Relaxed structures from a DFT study of CO on Se's site in free-standing monolayer InSe

They can include metastable forms and reference structures, such as a clean host or a free molecule. Learned potentials proposed many of the starting structures, and made any amorphous part.

A slab (CIn72OSe71, charge +2), relaxed in r2SCAN+rVV10:
145
Lattice="24.0428 0 0 -12.0214 20.8217 0 0 0 21" pbc="T T F"
Se 0.008 2.318 7.113
Se 19.965 2.289 7.136
Se -2.013 5.853 7.15
Se -9.962 19.621 7.147
Se 9.961 19.615 7.135
Se 4.042 2.307 7.2
Se 8.023 2.314 7.241
Se 12.017 2.312 7.243
Se 16.008 2.312 7.232
Se 2.016 5.817 7.203
Se 6.023 5.791 7.238
Se 14.019 5.786 7.245
Se 18.018 5.793 7.23
Se -4.013 9.269 7.241
Se 0.003 9.278 7.222
Se 4.011 9.261 7.244
Se 16.025 9.258 7.247
Se -6.009 12.724 7.245
Se -2.004 12.731 7.239
Se 2.003 12.727 7.242
Se 6.007 12.72 7.246
Se 10.017 12.718 7.246
Se 14.027 12.719 7.247
Se -8.004 16.181 7.238
Se -4.001 16.189 7.237
Se -0.002 16.192 7.239
Se 3.997 16.186 7.234
Se 8.003 16.176 7.233
Se 12.022 16.177 7.229
Se 5.981 19.647 7.207
Se -5.988 19.654 7.217
Se -2 19.662 7.239
Se 1.992 19.659 7.233
Se 10.021 5.785 7.251
Se 8.017 9.256 7.252
Se 12.021 9.254 7.252
In 21.996 3.488 8.23
In 12.016 20.774 8.228
In 2.016 3.477 8.348
In 7.982 20.803 8.435
In 12.019 -0.001 8.52
In 6.042 3.486 8.505
In 10.027 3.476 8.525
In 14.008 3.477 8.52
In 17.996 3.48 8.482
In 12.021 6.945 8.531
In -0.001 6.973 8.462
In 4.036 6.96 8.507
In 8.032 6.95 8.529
In 16.008 6.952 8.521
In 20.012 6.961 8.488
In -2.005 10.428 8.511
In 2.009 10.425 8.517
In 6.02 10.415 8.529
In 10.022 10.408 8.532
In 14.021 10.408 8.531
In 18.02 10.419 8.526
In -4.006 13.881 8.522
In 0 13.885 8.52
In 4.005 13.879 8.523
In 8.012 13.862 8.522
In 12.021 13.857 8.521
In 16.03 13.866 8.524
In -5.996 17.341 8.508
In -2 17.349 8.518
In 1.997 17.347 8.516
In 5.994 17.336 8.502
In 10.009 17.315 8.482
In 14.031 17.319 8.485
In -7.986 20.804 8.458
In -3.992 20.818 8.513
In 3.985 20.815 8.501
In 21.637 3.697 10.994
In 12.017 20.359 10.992
In 2.267 3.622 11.127
In -0.002 6.966 11.244
In -7.992 20.806 11.24
In 7.997 20.811 11.219
In 12.022 -0.002 11.307
In 6.069 3.493 11.296
In 10.032 3.476 11.313
In 14.013 3.477 11.307
In 17.981 3.485 11.28
In 12.023 6.945 11.319
In 4.056 6.98 11.299
In 8.035 6.952 11.317
In 16.009 6.952 11.309
In 19.998 6.975 11.286
In -1.998 10.424 11.297
In 2.005 10.421 11.303
In 6.023 10.42 11.316
In 10.023 10.41 11.32
In 14.023 10.409 11.319
In 18.021 10.418 11.313
In -4.005 13.882 11.309
In 0 13.885 11.307
In 4.006 13.882 11.31
In 8.015 13.867 11.309
In 12.022 13.858 11.309
In 16.029 13.867 11.312
In -5.996 17.349 11.293
In -2 17.35 11.305
In 2 17.349 11.303
In 5.998 17.347 11.287
In 10.005 17.299 11.28
In 14.036 17.3 11.283
In -3.997 20.818 11.299
In 3.997 20.812 11.286
Se 3.995 2.305 12.547
Se 20.083 2.311 12.522
Se -1.981 5.73 12.532
Se 1.992 5.776 12.548
Se -10.052 19.711 12.528
Se 6.038 19.681 12.547
Se 10.041 19.707 12.521
Se 8.015 2.308 12.588
Se 12.026 2.309 12.592
Se 16.038 2.306 12.573
Se 6.014 5.784 12.592
Se 10.021 5.782 12.597
Se 14.029 5.781 12.595
Se 18.037 5.779 12.572
Se -3.996 9.247 12.579
Se -0.001 9.229 12.568
Se 4.003 9.257 12.591
Se 8.015 9.257 12.599
Se 12.023 9.255 12.599
Se 16.032 9.253 12.596
Se -6.007 12.727 12.593
Se -2.002 12.72 12.587
Se 2.002 12.721 12.587
Se 6.01 12.731 12.594
Se 10.018 12.729 12.596
Se 14.026 12.727 12.596
Se -8.014 16.208 12.577
Se -4.01 16.199 12.585
Se 0.001 16.196 12.586
Se 4.012 16.202 12.582
Se 8.013 16.207 12.573
Se 12.02 16.202 12.571
Se -6.032 19.676 12.565
Se -2.007 19.665 12.584
Se 2.012 19.666 12.581
C 0.513 2.606 12.86
O 0.121 2.374 13.887

A slab (CIn72OSe71), relaxed in r2SCAN+rVV10:
145
Lattice="24.0428 0 0 -12.0214 20.8217 0 0 0 21" pbc="T T F"
Se 0.013 2.321 6.418
Se 20.036 2.311 6.644
Se -1.991 5.8 6.646
Se -9.998 19.668 6.646
Se 10.015 19.667 6.643
Se 4.019 2.315 6.656
Se 8.022 2.322 6.72
Se 12.03 2.325 6.736
Se 16.038 2.322 6.72
Se 2.011 5.794 6.656
Se 6.027 5.793 6.699
Se 10.029 5.791 6.74
Se 14.034 5.791 6.74
Se 18.037 5.793 6.701
Se -4 9.256 6.723
Se 0.009 9.281 6.673
Se 4.018 9.257 6.719
Se 8.026 9.26 6.74
Se 12.031 9.26 6.749
Se 16.037 9.26 6.741
Se -6.007 12.727 6.738
Se -1.997 12.734 6.717
Se 2.014 12.734 6.717
Se 6.024 12.727 6.736
Se 10.028 12.729 6.74
Se 14.034 12.729 6.741
Se -8.009 16.2 6.722
Se -3.996 16.196 6.717
Se 0.008 16.2 6.721
Se 4.012 16.195 6.715
Se 8.026 16.199 6.719
Se 12.031 16.194 6.7
Se -5.983 19.66 6.673
Se -1.991 19.671 6.717
Se 2.006 19.67 6.716
Se 6 19.659 6.671
In 0.008 0.084 7.83
In -1.926 3.435 7.83
In 4.026 0 7.927
In 20.034 -0.001 7.923
In 1.939 3.433 7.853
In 0.009 6.958 7.927
In 8.017 0 7.98
In 12.03 0.004 7.998
In 16.042 -0.001 7.978
In 5.996 3.476 7.965
In 10.02 3.474 8.009
In 14.04 3.474 8.009
In 18.066 3.473 7.963
In -3.982 6.924 7.965
In 4.004 6.926 7.965
In 8.016 6.942 8.005
In 12.031 6.944 8.02
In 16.047 6.941 8.006
In -5.996 10.412 8.011
In -1.986 10.415 7.98
In 2.005 10.414 7.98
In 6.014 10.412 8.009
In 10.026 10.418 8.02
In 14.036 10.418 8.021
In -8.007 13.894 8.011
In -3.997 13.887 7.999
In 0.009 13.885 7.994
In 4.015 13.887 7.998
In 8.025 13.893 8.009
In 12.031 13.897 8.005
In -10.02 17.382 7.965
In -5.999 17.365 7.98
In -1.996 17.358 7.994
In 2.013 17.357 7.993
In 6.016 17.364 7.978
In 10.037 17.38 7.962
In -0.002 0.396 10.632
In -1.66 3.271 10.632
In 4.002 0.016 10.708
In 20.056 0.012 10.705
In 1.679 3.286 10.667
In 5.924 3.475 10.749
In 18.139 3.471 10.747
In -3.942 6.859 10.75
In 0.013 6.93 10.709
In 3.966 6.865 10.748
In -10.057 17.449 10.75
In 10.072 17.444 10.746
In 8.001 0.006 10.765
In 12.03 0.006 10.782
In 16.057 0.005 10.763
In 10 3.471 10.795
In 14.061 3.47 10.795
In 8.002 6.934 10.791
In 12.032 6.94 10.805
In 16.061 6.933 10.792
In -5.982 10.395 10.797
In -1.983 10.398 10.765
In 2.002 10.398 10.765
In 6.002 10.396 10.794
In 10.022 10.42 10.805
In 14.04 10.42 10.806
In -8.015 13.915 10.797
In -3.999 13.887 10.783
In 0.008 13.88 10.779
In 4.016 13.886 10.782
In 8.032 13.913 10.794
In 12.031 13.913 10.791
In -6.013 17.376 10.765
In -2.001 17.36 10.779
In 2.017 17.36 10.779
In 6.029 17.374 10.763
Se 3.835 2.335 11.941
Se 20.233 2.333 11.933
Se -1.908 5.607 11.931
Se 1.937 5.627 11.942
Se -10.125 19.836 11.932
Se 10.132 19.825 11.934
Se 7.95 2.324 12.028
Se 16.111 2.323 12.027
Se 5.984 5.769 12.049
Se 18.081 5.766 12.047
Se -3.963 9.19 12.028
Se 0.009 9.215 12.036
Se 3.984 9.195 12.028
Se -1.995 12.712 12.049
Se 2.013 12.712 12.048
Se -4.014 16.209 12.049
Se 0.008 16.2 12.05
Se 4.031 16.208 12.047
Se 12.029 16.246 12.047
Se -8.048 16.265 12.028
Se 8.063 16.262 12.026
Se -6.041 19.693 12.036
Se -2.01 19.68 12.048
Se 2.026 19.679 12.048
Se 6.056 19.692 12.033
Se 12.031 2.322 12.055
Se 10.013 5.785 12.068
Se 14.05 5.785 12.069
Se 16.049 9.249 12.07
Se 8.013 9.25 12.068
Se 12.031 9.26 12.075
Se -6.004 12.729 12.056
Se 6.022 12.729 12.054
Se 10.03 12.746 12.068
Se 14.03 12.746 12.07
C 0.406 2.549 13.945
O -0.357 2.017 14.582

A slab (CIn72OSe71), relaxed in r2SCAN+rVV10:
145
Lattice="24.0428 0 0 -12.0214 20.8217 0 0 0 21" pbc="T T F"
Se 4.024 2.299 7.793
Se 8.024 2.308 7.809
Se 12.022 2.311 7.812
Se 16.025 2.314 7.82
Se 1.996 5.778 7.815
Se 5.998 5.781 7.833
Se 10.007 5.786 7.816
Se 14.013 5.788 7.815
Se 18.022 5.79 7.83
Se 0.001 9.242 7.844
Se 4.005 9.247 7.839
Se -4.008 9.255 7.821
Se 8.006 9.255 7.827
Se 12.01 9.259 7.817
Se 16.019 9.261 7.814
Se -6.006 12.722 7.811
Se -1.995 12.716 7.825
Se 2.01 12.718 7.83
Se 6.013 12.724 7.836
Se 10.013 12.729 7.826
Se 14.017 12.73 7.815
Se -8.003 16.185 7.808
Se -3.993 16.186 7.815
Se 0.013 16.188 7.823
Se 4.017 16.194 7.831
Se 8.021 16.2 7.839
Se 12.017 16.205 7.833
Se -9.996 19.652 7.792
Se -5.995 19.655 7.817
Se -1.989 19.658 7.815
Se 2.016 19.663 7.826
Se 6.024 19.672 7.846
Se 10.023 19.675 7.819
Se 0.033 2.291 7.932
Se 20.033 2.322 7.855
Se -2.01 5.783 7.852
In 12.029 -0.001 9.093
In 16.033 0.005 9.106
In -1.986 3.461 9.098
In 6.012 3.453 9.086
In 10.018 3.47 9.087
In 14.017 3.474 9.088
In 18.012 3.479 9.105
In 0.013 6.926 9.114
In 3.988 6.929 9.111
In 8.004 6.939 9.099
In 12.007 6.946 9.091
In 16.01 6.951 9.092
In 20.021 6.951 9.105
In -2.005 10.407 9.105
In 2.006 10.408 9.112
In 6.007 10.409 9.11
In 10.009 10.415 9.099
In 14.013 10.418 9.09
In 18.025 10.414 9.088
In -8.013 13.877 9.085
In -4.003 13.875 9.093
In 0.007 13.877 9.102
In 4.01 13.881 9.108
In 8.015 13.885 9.11
In 12.017 13.888 9.099
In -6.001 17.341 9.087
In -1.994 17.346 9.093
In 2.012 17.349 9.102
In -10 17.354 9.084
In 6.016 17.352 9.113
In 10.02 17.373 9.113
In -8.007 20.815 9.08
In -3.994 20.818 9.087
In 8.035 20.82 9.116
In 2.083 3.489 9.156
In 12.05 20.74 9.161
In 12.03 -0.001 11.878
In 16.03 0.003 11.89
In 20.057 0.015 11.903
In 6.027 3.453 11.871
In 10.016 3.471 11.871
In 13.993 3.478 11.873
In 17.938 3.489 11.89
In 21.701 3.672 11.863
In -0.001 6.925 11.901
In 3.972 6.909 11.9
In 7.998 6.939 11.883
In 12 6.949 11.875
In 15.992 6.961 11.876
In 19.976 7.011 11.892
In -2.005 10.412 11.889
In 2.006 10.406 11.896
In 6.003 10.406 11.895
In 10.005 10.416 11.885
In 14.006 10.423 11.875
In 18.01 10.431 11.872
In -8.012 13.874 11.869
In -4.001 13.875 11.878
In 0.008 13.878 11.886
In 4.011 13.882 11.893
In 8.016 13.892 11.895
In 12.014 13.892 11.883
In -9.988 17.33 11.869
In -5.994 17.332 11.872
In -1.991 17.345 11.878
In 2.012 17.348 11.887
In 6.02 17.355 11.897
In 10.032 17.398 11.901
In -7.975 20.796 11.87
In -3.982 20.817 11.871
In 2.048 3.408 11.952
In -11.917 20.791 11.958
C 0.279 2.139 12.604
O -0.724 2.686 13.058
Se -5.973 19.643 13.144
Se 4.078 2.267 13.183
Se 8.034 2.304 13.153
Se 12.01 2.312 13.155
Se 15.974 2.316 13.175
Se 19.925 2.33 13.203
Se 1.975 5.755 13.197
Se 6 5.766 13.152
Se 10.006 5.782 13.152
Se 14.001 5.79 13.152
Se 17.992 5.808 13.159
Se -2.066 5.875 13.208
Se -0.006 9.248 13.163
Se 4.002 9.237 13.166
Se -4.034 9.299 13.174
Se 8.009 9.25 13.164
Se 12.011 9.259 13.155
Se 16.011 9.271 13.152
Se -6.012 12.73 13.156
Se -1.999 12.724 13.161
Se 2.007 12.721 13.168
Se 6.013 12.724 13.167
Se 10.018 12.728 13.164
Se 14.021 12.733 13.151
Se -7.991 16.172 13.153
Se -3.99 16.184 13.154
Se 0.009 16.191 13.16
Se 4.014 16.197 13.168
Se 8.029 16.209 13.167
Se 12.033 16.208 13.152
Se -9.925 19.601 13.194
Se -1.986 19.657 13.154
Se 2.008 19.663 13.161
Se 6.02 19.677 13.163
Se 10.038 19.707 13.197

A slab (CIn72OSe71, net moment 2 μB), relaxed in r2SCAN+rVV10:
145
Lattice="24.0428 0 0 -12.0214 20.8217 0 0 0 21" pbc="T T F"
Se 0.011 2.308 7.848
Se 4.036 2.29 7.781
Se 8.03 2.306 7.812
Se 12.027 2.312 7.825
Se 16.03 2.317 7.839
Se 1.992 5.787 7.821
Se 6 5.783 7.832
Se 10.009 5.787 7.827
Se 14.014 5.79 7.831
Se 18.02 5.791 7.843
Se -0.002 9.242 7.849
Se 4.005 9.245 7.848
Se -4.009 9.252 7.837
Se 8.007 9.257 7.839
Se 12.01 9.261 7.832
Se 16.019 9.262 7.83
Se -6.006 12.722 7.823
Se -1.994 12.713 7.837
Se 2.011 12.717 7.84
Se 6.015 12.723 7.85
Se 10.012 12.731 7.839
Se 14.018 12.732 7.827
Se -7.999 16.186 7.811
Se -3.987 16.182 7.822
Se 0.016 16.186 7.834
Se 4.019 16.194 7.841
Se 8.022 16.202 7.849
Se 12.018 16.205 7.832
Se -5.982 19.649 7.81
Se -9.982 19.653 7.781
Se -1.981 19.656 7.822
Se 2.02 19.664 7.839
Se 10.01 19.674 7.823
Se 20.044 2.332 7.879
Se -2.015 5.768 7.878
Se 6.021 19.674 7.85
In 12.033 0 9.105
In 16.035 0.006 9.12
In 20.047 0.004 9.127
In -1.965 3.449 9.14
In 2.055 3.462 9.086
In 6.018 3.455 9.081
In 10.021 3.47 9.096
In 14.02 3.476 9.105
In 18.019 3.483 9.125
In 0.003 6.93 9.126
In 3.993 6.926 9.117
In 8.004 6.939 9.107
In 12.008 6.947 9.105
In 20.018 6.948 9.124
In 16.011 6.951 9.109
In -2.004 10.404 9.118
In 2.004 10.405 9.119
In 6.005 10.407 9.123
In 10.009 10.417 9.113
In 14.014 10.42 9.105
In 18.026 10.414 9.103
In -8.012 13.88 9.096
In -4 13.873 9.103
In 0.008 13.875 9.113
In 4.01 13.881 9.119
In 8.015 13.889 9.123
In 12.019 13.892 9.107
In -5.995 17.34 9.089
In -1.99 17.345 9.102
In 2.014 17.349 9.114
In -10 17.354 9.081
In 6.017 17.356 9.12
In 10.024 17.372 9.119
In -11.988 20.783 9.088
In -7.99 20.809 9.076
In -3.988 20.815 9.09
In 0.124 0.047 11.878
In 12.033 -0.001 11.889
In 16.035 0.005 11.905
In 20.052 0.024 11.911
In 2.026 3.34 11.877
In 6.015 3.453 11.866
In 10.012 3.471 11.88
In 13.996 3.479 11.889
In 17.958 3.492 11.908
In 21.805 3.606 11.925
In -0.012 6.915 11.91
In 3.961 6.886 11.905
In 7.994 6.938 11.892
In 11.998 6.95 11.89
In 15.994 6.961 11.894
In 19.98 6.996 11.907
In -2.004 10.404 11.903
In 2.001 10.4 11.903
In 5.996 10.398 11.908
In 10.003 10.421 11.898
In 14.006 10.427 11.889
In 18.011 10.433 11.888
In -8.017 13.888 11.88
In -4 13.873 11.888
In 0.009 13.874 11.898
In 4.01 13.88 11.903
In 8.019 13.901 11.909
In 12.014 13.901 11.892
In -5.991 17.335 11.874
In -1.989 17.344 11.887
In 2.015 17.349 11.898
In -10 17.357 11.866
In 6.02 17.361 11.905
In 10.044 17.42 11.906
In -7.967 20.795 11.866
In -3.982 20.815 11.874
C 0.34 2.118 12.859
Se 4.051 2.269 13.167
Se 8.018 2.304 13.151
Se 12.006 2.313 13.166
Se 15.982 2.319 13.185
Se 19.933 2.326 13.219
O -0.7 2.718 13.214
Se 1.958 5.68 13.159
Se 5.996 5.76 13.158
Se 10.001 5.782 13.162
Se 13.999 5.792 13.167
Se 17.992 5.808 13.18
Se -2.065 5.868 13.218
Se -0.001 9.237 13.176
Se 3.992 9.216 13.171
Se 8.007 9.249 13.175
Se -4.034 9.294 13.184
Se 12.009 9.262 13.168
Se 16.01 9.274 13.166
Se -6.017 12.739 13.165
Se -1.998 12.72 13.171
Se 2.009 12.716 13.177
Se 6.014 12.723 13.175
Se 10.02 12.735 13.176
Se 14.02 12.741 13.162
Se -8.003 16.197 13.151
Se -3.992 16.185 13.16
Se 0.011 16.189 13.169
Se 4.018 16.196 13.178
Se 8.04 16.228 13.172
Se 12.036 16.221 13.159
Se -5.972 19.644 13.15
Se -9.956 19.65 13.167
Se -1.987 19.658 13.161
Se 2.011 19.663 13.172
Se 6.025 19.676 13.178
Se 10.085 19.757 13.161

A slab (CIn72OSe71, charge +1, net moment 1 μB), relaxed in r2SCAN+rVV10:
145
Lattice="24.0428 0 0 -12.0214 20.8217 0 0 0 21" pbc="T T F"
Se 0.002 2.311 7.839
Se 4.046 2.292 7.799
Se 8.027 2.307 7.836
Se 12.02 2.31 7.841
Se 16.015 2.313 7.843
Se 20 2.312 7.826
Se -2.021 5.815 7.825
Se 2.004 5.801 7.824
Se 10.01 5.786 7.846
Se 14.011 5.789 7.843
Se 18.013 5.794 7.846
Se -4.014 9.266 7.842
Se 0.001 9.257 7.85
Se 16.017 9.264 7.843
Se -6.009 12.727 7.841
Se -1.997 12.721 7.847
Se 14.019 12.73 7.848
Se -8.003 16.186 7.837
Se -3.992 16.185 7.84
Se 0.011 16.188 7.847
Se -9.98 19.641 7.8
Se -5.984 19.649 7.829
Se -1.988 19.657 7.84
Se 2.01 19.66 7.848
Se 10.002 19.654 7.827
Se 6.007 5.785 7.853
Se 4.008 9.252 7.86
Se 8.009 9.257 7.857
Se 12.011 9.26 7.851
Se 2.01 12.721 7.854
Se 6.013 12.723 7.866
Se 10.012 12.728 7.859
Se 4.014 16.191 7.855
Se 8.017 16.194 7.863
Se 12.018 16.197 7.855
Se 6.008 19.662 7.852
In 2.054 3.475 9.027
In 22.02 3.481 9.009
In 12.042 20.775 9.029
In 12.028 -0.002 9.121
In 16.023 0 9.125
In 6.033 3.466 9.106
In 10.024 3.473 9.118
In 14.01 3.477 9.118
In 17.998 3.484 9.113
In -0.002 6.948 9.106
In 4.012 6.945 9.131
In 8.016 6.945 9.129
In 12.01 6.948 9.124
In 16.002 6.956 9.12
In 20.006 6.964 9.112
In -2.007 10.415 9.123
In 2.007 10.415 9.132
In 6.012 10.412 9.141
In 10.012 10.414 9.134
In 14.013 10.417 9.125
In 18.018 10.42 9.118
In -4.002 13.875 9.121
In 0.006 13.879 9.127
In 4.008 13.88 9.137
In 8.014 13.879 9.142
In 12.018 13.877 9.131
In 16.029 13.874 9.12
In -10.003 17.334 9.108
In -5.994 17.336 9.112
In -1.992 17.344 9.12
In 2.008 17.347 9.128
In 6.009 17.346 9.134
In 10.016 17.345 9.134
In -7.984 20.804 9.087
In -3.986 20.815 9.111
In 8.006 20.819 9.108
In 2.183 3.466 11.812
In 21.631 3.706 11.77
In -11.929 20.669 11.814
In 20.04 0.011 11.891
In 6.055 3.466 11.894
In 10.024 3.473 11.904
In 13.995 3.48 11.904
In 17.939 3.492 11.904
In -0.007 6.931 11.888
In 3.997 6.923 11.921
In 8.011 6.945 11.915
In 12.004 6.95 11.91
In 15.99 6.963 11.905
In 19.97 7.01 11.903
In -2.003 10.412 11.908
In 2.004 10.407 11.916
In 6.006 10.405 11.927
In 10.009 10.416 11.921
In 14.008 10.42 11.911
In 18.009 10.431 11.904
In -4 13.873 11.907
In 0.008 13.877 11.913
In 4.009 13.88 11.922
In 8.016 13.887 11.929
In 12.016 13.882 11.917
In 16.029 13.874 11.905
In -9.992 17.315 11.897
In -5.989 17.331 11.897
In -1.989 17.343 11.905
In 2.011 17.347 11.913
In 6.014 17.353 11.919
In 10.027 17.368 11.924
In -7.96 20.79 11.873
In -3.979 20.812 11.897
In 0.01 20.819 11.907
In 4.006 20.82 11.91
C 0.328 2.124 12.566
O -0.58 2.649 13.114
Se 4.05 2.275 13.179
Se 8.028 2.301 13.182
Se 12.014 2.31 13.188
Se 15.993 2.313 13.194
Se 19.972 2.33 13.196
Se 1.966 5.708 13.167
Se -2.049 5.831 13.194
Se 6.003 5.767 13.183
Se 10.009 5.781 13.188
Se 14.007 5.788 13.187
Se 18.002 5.801 13.18
Se -0.004 9.227 13.179
Se 3.994 9.23 13.196
Se -4.025 9.285 13.194
Se 8.009 9.25 13.2
Se 12.013 9.258 13.192
Se 16.016 9.267 13.187
Se -6.011 12.732 13.188
Se -1.997 12.717 13.188
Se 2.005 12.715 13.195
Se 6.011 12.723 13.199
Se 10.018 12.73 13.201
Se 14.023 12.733 13.189
Se -7.996 16.188 13.184
Se -3.992 16.185 13.183
Se 0.009 16.189 13.189
Se 4.015 16.197 13.196
Se 8.028 16.216 13.199
Se 12.032 16.209 13.187
Se -9.964 19.648 13.18
Se -5.984 19.649 13.172
Se -1.989 19.656 13.183
Se 2.013 19.663 13.189
Se 6.032 19.681 13.182
Se 10.065 19.735 13.169

A slab (CIn72OSe71, charge +1, net moment 1 μB), relaxed in r2SCAN+rVV10:
145
Lattice="24.0428 0 0 -12.0214 20.8217 0 0 0 21" pbc="T T F"
Se 0.027 2.329 6.998
Se 19.978 2.272 7.09
Se -1.994 5.812 7.126
Se 5.963 19.637 7.135
Se 9.954 19.635 7.09
Se -9.988 19.658 7.125
Se 4.033 2.331 7.177
Se 8.027 2.317 7.179
Se 12.022 2.312 7.179
Se 16.011 2.304 7.163
Se 2.032 5.796 7.178
Se 6.044 5.803 7.166
Se 10.039 5.792 7.187
Se 14.036 5.787 7.187
Se 18.034 5.784 7.165
Se -4.007 9.246 7.193
Se 0.003 9.264 7.156
Se 4.017 9.263 7.179
Se 8.032 9.268 7.187
Se 12.037 9.263 7.195
Se 16.037 9.257 7.199
Se -6.016 12.721 7.207
Se -2.013 12.719 7.184
Se 1.995 12.716 7.183
Se 6.01 12.725 7.179
Se 10.026 12.732 7.187
Se 14.033 12.73 7.199
Se -8.02 16.198 7.193
Se -4.016 16.189 7.184
Se -0.017 16.184 7.181
Se 3.982 16.177 7.17
Se 7.997 16.184 7.163
Se 12.023 16.195 7.164
Se -6 19.662 7.157
Se -2.015 19.661 7.183
Se 1.976 19.652 7.17
In 24.011 0.003 8.231
In 22.027 3.441 8.232
In 1.972 3.452 8.342
In 6.048 3.5 8.444
In 18.013 3.466 8.418
In 20.035 6.929 8.446
In 0.009 6.961 8.419
In 4.052 6.958 8.444
In 5.985 17.334 8.434
In 10.005 17.336 8.418
In 14.015 17.356 8.446
In -7.992 20.818 8.419
In 3.979 20.808 8.434
In 7.96 20.79 8.397
In 8.012 0.001 8.455
In 10.033 3.478 8.459
In 14.021 3.471 8.455
In 12.04 6.95 8.468
In 16.037 6.942 8.463
In 8.046 6.959 8.46
In -6.005 10.408 8.482
In -2 10.41 8.456
In 2.004 10.408 8.455
In 6.025 10.42 8.459
In 10.036 10.422 8.468
In 14.037 10.417 8.478
In -8.014 13.887 8.482
In -4.008 13.88 8.469
In -0.009 13.874 8.46
In 4 13.871 8.456
In 8.013 13.877 8.455
In 12.027 13.887 8.463
In -2.014 17.346 8.46
In 1.986 17.341 8.452
In -6.009 17.354 8.456
In -0.012 20.82 8.456
In 23.832 0.157 11.032
In 22.07 3.209 11.032
In 2.208 3.588 11.142
In 3.993 0.017 11.195
In 7.996 0.002 11.241
In 6.093 3.517 11.228
In 10.048 3.48 11.245
In 14.037 3.469 11.241
In 18.034 3.46 11.204
In -3.956 6.848 11.233
In 0.008 6.92 11.195
In 4.089 6.989 11.228
In 8.061 6.967 11.247
In -1.997 10.392 11.241
In 1.997 10.393 11.242
In 6.035 10.432 11.245
In -0.013 13.869 11.246
In 3.996 13.866 11.241
In 8.02 13.891 11.241
In -2.021 17.346 11.246
In 1.983 17.339 11.238
In 5.981 17.33 11.22
In -10.072 17.441 11.233
In -6.024 17.366 11.241
In 10.01 17.358 11.204
In -0.019 20.819 11.242
In 3.974 20.806 11.22
In 7.933 20.774 11.184
In 16.054 6.937 11.251
In 12.051 6.952 11.254
In -5.988 10.387 11.269
In 10.043 10.431 11.254
In 14.045 10.422 11.264
In -8.023 13.912 11.269
In -4.011 13.878 11.254
In 12.031 13.904 11.25
Se 20.069 2.27 12.445
Se -1.904 5.528 12.375
Se 9.997 19.714 12.444
Se -10.19 19.878 12.374
Se 4.057 2.336 12.488
Se 8.036 2.319 12.521
Se 12.037 2.31 12.522
Se 16.051 2.298 12.498
Se 18.065 5.747 12.512
Se 2.049 5.816 12.488
Se 6.051 5.807 12.529
Se 10.045 5.79 12.526
Se 14.052 5.778 12.524
Se -3.969 9.173 12.508
Se -0.003 9.201 12.512
Se 16.044 9.243 12.538
Se 4.023 9.27 12.521
Se 8.034 9.274 12.526
Se 12.038 9.263 12.534
Se -6.015 12.721 12.528
Se -2.011 12.7 12.524
Se 1.992 12.702 12.517
Se 6.016 12.739 12.522
Se 14.024 12.743 12.538
Se 10.027 12.75 12.524
Se -4.031 16.199 12.524
Se -0.018 16.184 12.52
Se 3.989 16.181 12.512
Se 8.012 16.221 12.498
Se 12.007 16.241 12.512
Se -8.065 16.268 12.508
Se 5.971 19.642 12.502
Se -6.058 19.689 12.512
Se -2.028 19.665 12.517
Se 1.983 19.656 12.512
C 0.715 2.727 12.957
O 0.343 2.513 14.002
